Relaxed structures from a DFT study of interstitial H in MgO (Fm-3m)

They can include metastable forms and reference structures, such as a clean host or a free molecule. Learned potentials proposed many of the starting structures, and made any amorphous part.

A periodic cell (HMg80O80, charge +1), relaxed in HSE06:
161
Lattice="4.2019 8.4039 -8.4039 8.4039 8.4039 4.2019 8.4039 -8.4039 4.2019" pbc="T T T"
Mg 4.202 6.307 -6.298
O 6.303 6.311 -6.294
Mg 8.405 6.304 -6.301
Mg 6.305 8.397 -6.319
O 8.398 8.408 -6.3
O 8.406 2.099 -4.2
Mg 10.504 2.1 -4.2
Mg 4.202 4.199 -4.202
O 6.304 4.198 -4.204
Mg 8.405 4.196 -4.201
O 10.505 4.201 -4.201
O 4.211 6.313 -4.192
Mg 6.305 6.285 -4.209
O 8.399 6.304 -4.197
Mg 10.507 6.3 -4.204
Mg 8.409 8.402 -4.202
O 10.5 8.403 -4.199
Mg 12.601 8.401 -4.202
O 6.311 8.451 -4.154
O 8.4 10.511 -4.205
Mg 10.513 10.505 -4.208
O 12.598 10.505 -4.197
O 10.502 12.606 -4.197
Mg 12.6 12.611 -4.196
O 12.605 14.711 -4.197
Mg 6.302 0.003 -2.102
O 8.407 0 -2.098
Mg 10.508 0 -2.097
O 12.616 0.01 -2.089
O 2.095 2.1 -2.109
Mg 4.202 2.098 -2.105
O 6.303 2.098 -2.103
Mg 8.404 2.097 -2.102
O 10.516 2.099 -2.092
Mg 12.6 2.103 -2.118
O 14.713 2.108 -2.146
O 4.199 4.199 -2.105
Mg 6.304 4.184 -2.102
O 8.411 4.192 -2.1
Mg 10.511 4.197 -2.102
O 12.612 4.196 -2.099
Mg 14.709 4.229 -2.134
O 6.309 6.257 -2.096
Mg 8.432 6.27 -2.099
O 10.509 6.297 -2.1
Mg 12.606 6.302 -2.103
O 14.709 6.306 -2.106
O 8.4 8.398 -2.095
Mg 10.516 8.393 -2.1
O 12.607 8.401 -2.102
Mg 14.706 8.404 -2.101
Mg 8.473 10.496 -2.11
O 10.509 10.502 -2.102
Mg 12.603 10.504 -2.095
O 14.704 10.504 -2.099
Mg 16.797 10.505 -2.089
Mg 10.51 12.612 -2.098
O 12.605 12.609 -2.097
Mg 14.703 12.607 -2.097
Mg 6.361 8.219 -2.043
Mg 14.765 2.16 -0.184
Mg 6.301 -2.094 0.003
O 8.401 -2.103 -0.003
Mg 10.506 -2.099 0
Mg 0.001 0.001 0
O 2.1 -0.001 -0.004
Mg 4.202 0 -0.005
O 6.3 -0.001 0
Mg 8.4 0 0
O 10.515 0.009 0.01
Mg 12.616 0.01 0.011
Mg 2.102 2.102 -0.018
O 4.204 2.1 -0.009
Mg 6.305 2.097 -0.007
O 8.402 2.099 -0.001
Mg 10.489 2.102 -0.008
O 12.654 2.109 0.048
Mg 4.202 4.2 -0.008
O 6.302 4.194 0.003
Mg 8.402 4.195 0.001
O 10.509 4.195 0.005
Mg 12.606 4.208 -0.001
O 14.712 4.2 -0.004
Mg 16.819 4.216 -0.004
Mg 6.305 6.272 0.026
O 8.403 6.298 -0.001
Mg 10.507 6.301 0.001
O 12.608 6.299 0.001
Mg 14.708 6.316 -0.009
O 16.807 6.304 0.002
Mg 18.91 6.306 0.005
Mg 8.415 8.399 0.011
O 10.504 8.403 -0.002
Mg 12.607 8.404 0
O 14.708 8.404 -0.002
Mg 16.809 8.405 0.003
O 18.911 8.404 0.005
Mg 10.51 10.504 0.004
O 12.604 10.503 -0.001
Mg 14.705 10.502 0.001
H 14.15 1.545 1.545
O 4.202 -4.202 2.101
Mg 6.301 -4.198 2.106
O 8.399 -4.204 2.093
Mg 10.502 -4.202 2.095
O 6.3 -2.105 2.098
Mg 8.4 -2.103 2.098
O 10.511 -2.093 2.097
Mg 12.597 -2.118 2.101
Mg 6.302 -0.004 2.1
O 8.398 -0.003 2.101
Mg 10.487 -0.008 2.102
O 12.653 0.048 2.108
Mg 4.228 2.103 2.069
O 6.302 2.1 2.101
Mg 8.388 2.101 2.102
O 10.46 2.107 2.108
O 14.709 2.103 2.103
O 4.2 4.203 2.097
Mg 6.303 4.201 2.104
O 8.395 4.207 2.104
Mg 10.473 4.229 2.104
O 12.601 4.199 2.107
O 16.786 4.183 2.097
Mg 14.697 4.274 2.092
O 6.301 6.302 2.105
Mg 8.4 6.306 2.105
O 10.501 6.305 2.101
Mg 12.596 6.315 2.102
O 14.704 6.311 2.098
Mg 16.812 6.311 2.102
O 18.908 6.304 2.106
O 8.401 8.406 2.099
Mg 10.504 8.404 2.1
O 12.603 8.404 2.099
Mg 12.421 2.159 2.159
O 8.402 -6.302 4.198
Mg 8.402 -4.201 4.196
O 10.504 -4.196 4.19
O 8.404 -2.102 4.199
Mg 10.503 -2.096 4.196
O 12.61 -2.097 4.194
O 10.507 0.005 4.195
Mg 12.605 0 4.207
O 14.712 -0.004 4.198
Mg 10.473 2.103 4.229
O 12.601 2.107 4.198
O 16.785 2.097 4.18
O 10.5 4.204 4.204
Mg 12.6 4.215 4.215
O 14.701 4.182 4.181
Mg 16.804 4.201 4.198
O 18.905 4.201 4.198
Mg 10.501 6.306 4.204
O 12.605 6.303 4.203
Mg 14.696 2.092 4.272
Mg 12.606 -2.098 6.302
O 12.608 0.002 6.3
Mg 14.706 -0.008 6.315
O 14.702 2.098 6.309
Mg 16.809 2.101 6.306

A periodic cell (HMg80O80, charge -1), relaxed in HSE06:
161
Lattice="4.2019 8.4039 -8.4039 8.4039 8.4039 4.2019 8.4039 -8.4039 4.2019" pbc="T T T"
Mg 4.203 8.402 -8.402
Mg 4.212 6.312 -6.299
O 6.308 6.262 -6.346
Mg 6.323 8.385 -6.325
Mg 8.399 10.496 -6.293
O 8.405 12.595 -6.291
O 6.458 8.25 -4.359
O 8.393 2.098 -4.214
Mg 10.498 2.1 -4.21
O 2.111 4.204 -4.198
Mg 4.204 4.208 -4.202
O 6.303 4.195 -4.207
Mg 8.409 4.197 -4.208
O 10.506 4.197 -4.21
O 4.206 6.301 -4.202
Mg 6.321 6.284 -4.222
O 8.441 6.264 -4.209
Mg 10.507 6.298 -4.203
O 12.599 6.308 -4.204
Mg 8.424 8.386 -4.221
O 10.509 8.406 -4.202
Mg 12.599 8.405 -4.195
O 8.41 10.503 -4.199
Mg 10.502 10.507 -4.201
O 12.601 10.507 -4.202
O 10.509 12.607 -4.202
O 8.404 0 -2.107
Mg 10.515 0.009 -2.097
O 12.609 0.002 -2.107
O 2.112 2.098 -2.09
Mg 4.204 2.102 -2.097
O 6.302 2.101 -2.105
Mg 8.398 2.103 -2.112
O 10.464 2.105 -2.143
Mg 12.588 2.119 -2.121
O 14.708 2.098 -2.103
O 4.202 4.195 -2.097
Mg 6.301 4.208 -2.102
O 8.393 4.204 -2.106
Mg 10.498 4.206 -2.105
O 12.599 4.24 -2.138
Mg 14.699 4.193 -2.091
O 6.3 6.301 -2.102
Mg 8.393 6.312 -2.109
O 10.499 6.311 -2.102
Mg 12.6 6.308 -2.106
O 14.702 6.301 -2.091
Mg 16.805 6.291 -2.092
O 8.406 8.407 -2.101
Mg 10.497 8.406 -2.098
O 12.594 8.406 -2.09
Mg 14.697 8.401 -2.095
O 16.803 8.4 -2.094
Mg 8.425 10.524 -2.081
O 10.512 10.508 -2.097
Mg 12.604 10.506 -2.102
O 14.702 10.504 -2.101
Mg 10.514 12.618 -2.098
O 12.606 12.604 -2.103
Mg 14.709 12.599 -2.115
O 12.45 2.255 -0.156
Mg 6.308 -2.096 0.004
O 8.41 -2.093 0
Mg 10.516 -2.092 0.007
O 2.106 -0.004 -0.007
Mg 4.212 -0.003 -0.007
O 6.315 0.003 -0.011
Mg 8.412 0.002 -0.003
O 10.503 0.003 -0.001
Mg 12.637 0.031 0.028
Mg 2.104 2.099 0.008
O 4.207 2.101 -0.001
Mg 6.305 2.102 0
O 8.397 2.105 -0.005
Mg 10.484 2.12 -0.02
Mg 14.678 2.07 0.031
Mg 4.2 4.195 0.013
O 6.303 4.2 0.001
Mg 8.395 4.214 -0.004
O 10.462 4.242 -0.005
Mg 12.586 4.221 -0.019
O 14.706 4.204 0.003
Mg 16.803 4.193 0.01
Mg 6.293 6.312 -0.005
O 8.391 6.314 0
Mg 10.491 6.31 -0.002
O 12.601 6.309 0
Mg 14.706 6.297 0.001
O 16.809 6.305 0
Mg 18.911 6.303 0.001
Mg 8.394 8.412 -0.005
O 10.505 8.404 0.005
Mg 12.602 8.403 0.002
O 14.704 8.404 0.001
Mg 16.809 8.402 -0.002
O 18.908 8.402 -0.006
Mg 10.511 10.507 0.01
O 12.607 10.505 0.003
Mg 14.705 10.506 -0.004
H 13.656 1.05 1.05
Mg 6.304 -4.197 2.103
O 8.402 -4.207 2.108
Mg 10.5 -4.207 2.106
Mg 4.206 -2.105 2.094
O 6.31 -2.096 2.102
Mg 8.402 -2.106 2.101
O 10.468 -2.14 2.107
Mg 12.588 -2.12 2.121
O 4.244 -0.004 2.059
Mg 6.31 0.001 2.093
O 8.399 0.002 2.101
Mg 10.485 -0.018 2.119
Mg 14.676 0.031 2.072
O 6.308 2.103 2.1
Mg 8.407 2.103 2.1
O 10.499 2.099 2.097
Mg 12.635 2.07 2.069
Mg 6.301 4.202 2.103
O 8.4 4.203 2.101
Mg 10.51 4.193 2.09
O 12.606 4.204 2.097
Mg 14.727 4.221 2.119
O 16.851 4.242 2.106
O 6.303 6.301 2.105
Mg 8.401 6.303 2.099
O 10.503 6.305 2.1
Mg 12.607 6.297 2.099
O 14.711 6.309 2.1
Mg 16.822 6.31 2.103
O 18.921 6.314 2.1
O 8.404 8.402 2.106
Mg 10.504 8.403 2.102
O 12.609 8.404 2.099
Mg 14.711 8.403 2.098
O 12.45 -0.155 2.257
O 14.863 2.256 2.256
O 8.404 -6.305 4.197
Mg 8.403 -4.197 4.199
O 10.504 -4.21 4.207
Mg 10.501 -2.105 4.208
O 12.601 -2.142 4.244
O 10.463 -0.004 4.243
Mg 12.586 -0.019 4.223
O 14.703 0.002 4.207
Mg 10.509 2.092 4.191
O 12.605 2.098 4.203
Mg 14.725 2.119 4.221
O 16.849 2.105 4.243
Mg 8.406 4.202 4.199
O 10.504 4.191 4.189
Mg 12.614 4.193 4.191
O 14.713 4.24 4.239
Mg 16.815 4.206 4.205
O 8.404 6.301 4.197
Mg 10.508 6.291 4.192
O 12.61 6.301 4.191
Mg 14.706 -0.002 6.3
Mg 12.603 2.099 6.294
O 14.707 2.099 6.307
Mg 16.815 2.1 6.31
O 12.607 4.194 6.297

A periodic cell (HMg80O80, charge +1), relaxed in DD-r2SCAN (33.3% exact exchange):
161
Lattice="4.1658 8.3316 -8.3316 8.3316 8.3316 4.1658 8.3316 -8.3316 4.1658" pbc="T T T"
Mg 6.252 8.326 -6.263
O 8.332 4.167 -6.247
Mg 4.166 6.253 -6.243
O 6.25 6.258 -6.239
Mg 8.333 6.251 -6.245
O 8.326 8.336 -6.244
O 8.334 2.082 -4.163
Mg 10.414 2.083 -4.163
Mg 4.167 4.164 -4.164
O 6.25 4.163 -4.166
Mg 8.333 4.162 -4.164
O 10.415 4.166 -4.164
Mg 6.252 6.233 -4.171
Mg 10.417 6.247 -4.166
O 4.175 6.259 -4.155
O 8.328 6.251 -4.16
Mg 8.338 8.331 -4.165
O 10.41 8.332 -4.162
Mg 12.494 8.33 -4.164
O 8.327 10.421 -4.168
Mg 10.423 10.415 -4.17
O 12.49 10.416 -4.16
O 10.412 12.499 -4.16
Mg 12.492 12.503 -4.159
O 12.497 14.585 -4.16
O 6.256 8.379 -4.118
Mg 6.249 0.005 -2.083
O 8.335 0.001 -2.079
Mg 10.418 0.001 -2.078
O 12.508 0.01 -2.07
O 2.077 2.083 -2.09
Mg 4.166 2.082 -2.086
O 6.25 2.081 -2.084
Mg 8.332 2.08 -2.083
O 10.425 2.082 -2.073
Mg 12.492 2.086 -2.098
O 14.587 2.09 -2.125
Mg 6.251 4.149 -2.082
O 4.163 4.164 -2.085
O 8.339 4.158 -2.08
Mg 10.42 4.162 -2.082
O 12.504 4.161 -2.08
Mg 14.583 4.193 -2.114
O 6.255 6.206 -2.076
Mg 8.358 6.218 -2.08
O 10.419 6.244 -2.081
Mg 12.498 6.249 -2.084
O 14.583 6.253 -2.087
O 8.328 8.328 -2.076
Mg 10.426 8.322 -2.08
O 12.499 8.33 -2.083
Mg 14.58 8.333 -2.081
Mg 8.4 10.406 -2.09
O 10.42 10.413 -2.083
Mg 12.495 10.415 -2.076
O 14.578 10.415 -2.08
Mg 16.654 10.416 -2.07
Mg 10.42 12.504 -2.079
O 12.497 12.502 -2.078
Mg 14.578 12.499 -2.078
Mg 6.305 8.153 -2.025
Mg 14.637 2.141 -0.178
Mg 6.248 -2.075 0.005
O 8.329 -2.084 -0.002
Mg 10.415 -2.08 0.001
Mg 0.001 0.002 0.001
O 2.083 0 -0.002
Mg 4.166 0.001 -0.004
O 6.247 0 0.002
Mg 8.328 0.001 0.002
O 10.424 0.01 0.011
Mg 12.506 0.009 0.01
Mg 2.084 2.085 -0.017
O 4.168 2.083 -0.008
Mg 6.251 2.08 -0.005
O 8.33 2.082 0.001
Mg 10.4 2.085 -0.006
O 12.545 2.091 0.048
Mg 4.166 4.164 -0.007
O 6.248 4.159 0.004
Mg 8.33 4.16 0.002
O 10.419 4.16 0.007
Mg 12.498 4.173 0.001
O 14.586 4.164 -0.003
Mg 16.675 4.18 -0.003
Mg 6.251 6.22 0.026
O 8.331 6.245 0.001
Mg 10.417 6.248 0.002
O 12.5 6.246 0.003
Mg 14.582 6.262 -0.008
O 16.663 6.25 0.003
Mg 18.748 6.252 0.006
Mg 8.343 8.327 0.013
O 10.414 8.332 -0.001
Mg 12.499 8.333 0.001
O 14.582 8.333 -0.001
Mg 16.665 8.334 0.004
O 18.749 8.333 0.006
Mg 10.42 10.415 0.005
O 12.496 10.414 0
Mg 14.579 10.413 0.002
H 14.027 1.531 1.531
Mg 6.247 -4.161 2.09
O 8.327 -4.167 2.076
Mg 10.412 -4.165 2.078
O 6.246 -2.086 2.081
Mg 8.329 -2.084 2.082
O 10.42 -2.074 2.08
Mg 12.49 -2.098 2.084
Mg 6.248 -0.003 2.083
O 8.327 -0.002 2.084
Mg 10.398 -0.006 2.085
O 12.544 0.048 2.09
Mg 4.191 2.085 2.053
O 6.248 2.083 2.084
Mg 8.317 2.084 2.085
O 10.372 2.09 2.091
Mg 12.319 2.141 2.141
O 14.579 2.083 2.083
O 16.642 4.147 2.08
Mg 6.249 4.166 2.087
O 8.324 4.171 2.087
Mg 10.384 4.193 2.087
O 12.494 4.164 2.09
Mg 14.571 4.237 2.075
O 6.247 6.249 2.088
Mg 8.329 6.253 2.088
O 10.411 6.252 2.084
Mg 12.488 6.262 2.085
O 14.578 6.257 2.082
Mg 16.667 6.258 2.085
O 18.746 6.25 2.089
O 8.329 8.334 2.083
Mg 10.414 8.333 2.084
O 12.495 8.332 2.082
O 16.641 2.079 4.145
O 14.575 4.147 4.146
O 8.331 -6.247 4.163
Mg 8.331 -4.164 4.161
O 10.414 -4.159 4.156
O 8.332 -2.083 4.164
Mg 10.414 -2.078 4.161
O 12.502 -2.078 4.16
O 10.417 0.006 4.16
Mg 12.497 0 4.172
O 14.585 -0.003 4.163
Mg 10.384 2.086 4.193
O 12.493 2.09 4.163
Mg 14.57 2.075 4.236
O 10.411 4.168 4.169
Mg 12.492 4.18 4.18
Mg 16.66 4.166 4.163
O 18.742 4.166 4.163
O 12.497 6.25 4.168
Mg 10.412 6.253 4.169
O 12.496 -4.164 6.246
Mg 12.498 -2.079 6.249
O 12.5 0.003 6.247
Mg 14.58 -0.007 6.262
O 14.577 2.081 6.256
Mg 16.665 2.084 6.253

A periodic cell (HMg80O80, charge -1), relaxed in DD-r2SCAN (33.3% exact exchange):
161
Lattice="4.1658 8.3316 -8.3316 8.3316 8.3316 4.1658 8.3316 -8.3316 4.1658" pbc="T T T"
Mg 4.166 8.329 -8.329
O 6.253 6.209 -6.29
Mg 6.268 8.312 -6.27
Mg 4.176 6.257 -6.243
Mg 8.326 10.406 -6.238
O 8.331 12.487 -6.236
O 6.402 8.179 -4.32
O 8.321 2.08 -4.177
Mg 10.407 2.082 -4.172
O 2.093 4.167 -4.161
Mg 4.167 4.171 -4.165
O 6.248 4.158 -4.17
Mg 8.336 4.161 -4.171
O 10.415 4.161 -4.172
O 4.169 6.246 -4.164
Mg 6.266 6.229 -4.185
O 8.367 6.211 -4.172
Mg 10.416 6.243 -4.166
O 12.49 6.253 -4.167
Mg 8.351 8.313 -4.183
O 10.419 8.333 -4.166
Mg 12.49 8.332 -4.159
O 8.337 10.412 -4.162
Mg 10.411 10.417 -4.164
O 12.492 10.416 -4.165
O 10.418 12.499 -4.165
O 8.331 0.001 -2.087
Mg 10.425 0.008 -2.077
O 12.501 0.002 -2.088
O 2.093 2.08 -2.071
Mg 4.167 2.083 -2.079
O 6.247 2.083 -2.085
Mg 8.325 2.085 -2.092
O 10.374 2.087 -2.123
Mg 12.479 2.101 -2.103
O 14.58 2.079 -2.084
O 4.165 4.158 -2.078
Mg 6.246 4.171 -2.083
O 8.321 4.167 -2.087
Mg 10.407 4.17 -2.086
O 12.49 4.203 -2.119
Mg 14.572 4.156 -2.071
O 6.244 6.246 -2.083
O 14.575 6.247 -2.072
Mg 16.659 6.237 -2.073
Mg 8.32 6.258 -2.09
O 10.408 6.257 -2.083
Mg 12.492 6.253 -2.087
O 8.333 8.335 -2.082
Mg 10.406 8.334 -2.08
O 12.486 8.334 -2.072
Mg 14.57 8.329 -2.076
O 16.658 8.327 -2.075
Mg 8.353 10.433 -2.063
O 10.421 10.418 -2.078
Mg 12.496 10.416 -2.083
O 14.575 10.413 -2.083
Mg 10.423 12.509 -2.079
O 12.498 12.495 -2.084
Mg 14.582 12.49 -2.096
O 12.342 2.236 -0.153
Mg 6.253 -2.078 0.005
O 8.337 -2.075 0.001
Mg 10.425 -2.074 0.008
O 2.087 -0.004 -0.007
Mg 4.175 -0.003 -0.006
O 6.259 0.002 -0.01
Mg 8.339 0.002 -0.002
O 10.412 0.003 0
Mg 12.53 0.033 0.031
Mg 14.549 2.05 0.034
Mg 2.085 2.08 0.008
O 4.17 2.082 0
Mg 6.249 2.084 0.001
O 8.323 2.087 -0.004
Mg 10.392 2.102 -0.019
Mg 4.163 4.158 0.014
O 6.247 4.164 0.002
Mg 8.322 4.177 -0.003
O 10.372 4.205 -0.005
Mg 12.477 4.185 -0.018
O 14.579 4.168 0.004
Mg 16.657 4.157 0.011
Mg 14.579 6.243 0.002
Mg 18.748 6.249 0.002
Mg 6.238 6.257 -0.005
O 8.319 6.259 0.001
Mg 10.4 6.256 -0.002
O 12.492 6.256 0.001
O 16.664 6.25 0.001
Mg 8.32 8.34 -0.005
O 10.414 8.332 0.005
Mg 12.493 8.331 0.003
O 14.577 8.331 0.002
Mg 16.664 8.33 -0.001
O 18.745 8.329 -0.004
Mg 10.42 10.417 0.01
O 12.498 10.414 0.003
Mg 14.578 10.415 -0.003
H 13.538 1.041 1.042
O 4.206 -0.004 2.043
Mg 6.249 -4.161 2.086
O 8.329 -4.171 2.09
Mg 10.409 -4.171 2.089
Mg 4.169 -2.088 2.077
O 6.255 -2.078 2.085
Mg 8.329 -2.088 2.084
O 10.378 -2.121 2.09
Mg 12.479 -2.103 2.103
Mg 6.255 0.001 2.077
O 8.326 0.002 2.083
Mg 10.394 -0.018 2.101
Mg 14.547 0.033 2.052
Mg 12.528 2.05 2.05
O 6.253 2.085 2.083
Mg 8.334 2.085 2.082
O 10.408 2.08 2.079
Mg 6.246 4.165 2.086
O 8.327 4.167 2.083
Mg 10.419 4.157 2.073
O 12.498 4.168 2.079
Mg 14.599 4.185 2.101
O 16.704 4.205 2.089
O 6.248 6.247 2.088
Mg 8.328 6.249 2.081
Mg 12.497 6.243 2.081
O 10.412 6.25 2.082
O 14.584 6.256 2.083
Mg 16.676 6.256 2.086
O 18.758 6.259 2.083
O 8.331 8.329 2.088
Mg 10.413 8.33 2.084
O 12.5 8.331 2.082
Mg 14.583 8.331 2.081
O 12.343 -0.153 2.238
O 14.734 2.236 2.237
O 8.331 -6.251 4.161
Mg 8.33 -4.161 4.164
O 10.413 -4.174 4.172
Mg 10.41 -2.088 4.173
O 12.492 -2.123 4.208
O 10.373 -0.004 4.206
Mg 12.477 -0.019 4.188
O 14.576 0.002 4.172
Mg 10.419 2.074 4.155
O 12.497 2.079 4.168
Mg 14.598 2.101 4.186
O 16.703 2.087 4.207
Mg 8.333 4.165 4.164
O 10.413 4.155 4.154
Mg 12.505 4.156 4.155
O 14.586 4.203 4.202
Mg 16.669 4.17 4.17
O 8.331 6.247 4.162
Mg 10.417 6.237 4.157
O 12.501 6.247 4.156
Mg 14.579 -0.003 6.246
Mg 12.494 2.08 6.241
O 12.498 4.157 6.243
O 14.58 2.081 6.254
Mg 16.669 2.082 6.256

A periodic cell (HMg80O80, charge +1), relaxed in r2SCAN:
161
Lattice="4.2038 8.4076 -8.4076 8.4076 8.4076 4.2038 8.4076 -8.4076 4.2038" pbc="T T T"
O 8.408 4.205 -6.304
Mg 4.204 6.31 -6.3
O 6.307 6.315 -6.296
Mg 8.409 6.308 -6.302
Mg 6.309 8.401 -6.321
O 8.402 8.412 -6.301
O 8.41 2.101 -4.201
Mg 10.509 2.102 -4.201
Mg 4.205 4.202 -4.202
O 6.307 4.201 -4.204
Mg 8.409 4.199 -4.202
O 10.51 4.204 -4.202
O 4.213 6.317 -4.193
Mg 6.309 6.289 -4.209
O 8.404 6.308 -4.198
Mg 10.512 6.304 -4.205
Mg 8.414 8.407 -4.203
O 10.505 8.408 -4.2
Mg 12.607 8.406 -4.202
O 6.314 8.455 -4.156
O 8.404 10.516 -4.206
Mg 10.518 10.51 -4.208
O 12.604 10.511 -4.198
O 10.507 12.613 -4.198
Mg 12.606 12.617 -4.197
O 12.611 14.718 -4.198
Mg 6.306 0.005 -2.102
O 8.411 0.001 -2.098
Mg 10.513 0.001 -2.097
O 12.622 0.011 -2.089
O 2.096 2.102 -2.109
Mg 4.204 2.1 -2.105
O 6.307 2.1 -2.103
Mg 8.408 2.099 -2.102
O 10.521 2.101 -2.092
Mg 12.606 2.105 -2.118
O 14.72 2.109 -2.145
O 4.201 4.201 -2.104
Mg 6.308 4.187 -2.101
O 8.415 4.196 -2.1
Mg 10.515 4.2 -2.101
O 12.618 4.199 -2.099
Mg 14.716 4.231 -2.133
O 6.312 6.262 -2.095
Mg 8.435 6.274 -2.099
O 10.514 6.301 -2.1
Mg 12.612 6.306 -2.103
O 14.715 6.31 -2.106
O 8.404 8.404 -2.095
Mg 10.521 8.398 -2.099
O 12.613 8.406 -2.102
Mg 14.713 8.408 -2.1
Mg 8.477 10.501 -2.109
O 10.515 10.507 -2.102
Mg 12.609 10.51 -2.095
O 14.711 10.51 -2.099
Mg 16.805 10.511 -2.089
Mg 10.515 12.618 -2.098
O 12.611 12.616 -2.097
Mg 14.71 12.613 -2.097
Mg 6.363 8.227 -2.044
Mg 14.771 2.161 -0.18
Mg 6.305 -2.094 0.005
O 8.405 -2.103 -0.002
Mg 10.511 -2.099 0.001
Mg 0.001 0.002 0.001
O 2.102 0 -0.002
Mg 4.204 0.001 -0.004
O 6.304 0 0.002
Mg 8.404 0.001 0.001
O 10.519 0.01 0.011
Mg 12.621 0.01 0.011
Mg 2.103 2.104 -0.017
O 4.206 2.102 -0.008
Mg 6.309 2.099 -0.005
O 8.406 2.101 0.001
Mg 10.494 2.104 -0.006
O 12.659 2.11 0.049
Mg 4.204 4.202 -0.007
O 6.305 4.197 0.004
Mg 8.406 4.198 0.002
O 10.514 4.198 0.006
Mg 12.612 4.211 0.001
O 14.719 4.202 -0.003
Mg 16.827 4.218 -0.003
Mg 6.308 6.276 0.026
O 8.408 6.302 0.001
Mg 10.512 6.305 0.002
O 12.614 6.303 0.003
Mg 14.715 6.319 -0.008
O 16.815 6.307 0.003
Mg 18.919 6.31 0.006
Mg 8.419 8.403 0.012
O 10.509 8.408 -0.001
Mg 12.613 8.409 0.001
O 14.715 8.409 -0.001
Mg 16.817 8.41 0.004
O 18.92 8.409 0.006
Mg 10.515 10.51 0.005
O 12.61 10.509 0
Mg 14.712 10.508 0.002
H 14.157 1.546 1.546
Mg 6.304 -4.199 2.109
O 8.403 -4.205 2.095
Mg 10.507 -4.203 2.097
O 6.303 -2.105 2.1
Mg 8.405 -2.103 2.1
O 10.516 -2.093 2.099
Mg 12.604 -2.118 2.103
Mg 6.305 -0.003 2.102
O 8.403 -0.002 2.103
Mg 10.492 -0.006 2.104
O 12.658 0.048 2.11
Mg 4.23 2.104 2.072
O 6.305 2.102 2.103
Mg 8.393 2.103 2.104
O 10.466 2.109 2.11
O 14.717 2.107 2.107
Mg 6.306 4.204 2.106
O 8.4 4.209 2.106
Mg 10.479 4.231 2.107
O 12.607 4.202 2.109
O 16.794 4.185 2.099
Mg 14.704 4.276 2.094
O 6.304 6.306 2.107
Mg 8.405 6.31 2.107
O 10.506 6.309 2.103
Mg 12.602 6.319 2.104
O 14.711 6.314 2.101
Mg 16.82 6.315 2.104
O 18.917 6.308 2.108
O 8.405 8.41 2.102
Mg 10.509 8.409 2.103
O 12.609 8.408 2.101
Mg 12.43 2.16 2.161
O 8.407 -6.304 4.201
Mg 8.406 -4.202 4.199
O 10.509 -4.197 4.194
O 8.408 -2.102 4.202
Mg 10.509 -2.096 4.199
O 12.616 -2.097 4.198
O 10.512 0.006 4.198
Mg 12.611 0.001 4.21
O 14.718 -0.003 4.201
Mg 10.478 2.105 4.232
O 12.607 2.109 4.201
O 16.793 2.098 4.183
O 10.506 4.206 4.207
Mg 12.606 4.218 4.218
O 14.708 4.185 4.184
Mg 16.812 4.203 4.201
O 18.913 4.204 4.201
Mg 10.507 6.31 4.207
O 12.611 6.307 4.206
Mg 14.703 2.094 4.274
O 12.61 -4.202 6.303
Mg 12.612 -2.098 6.306
O 12.614 0.003 6.304
Mg 14.713 -0.007 6.319
O 14.709 2.1 6.313
Mg 16.817 2.103 6.31
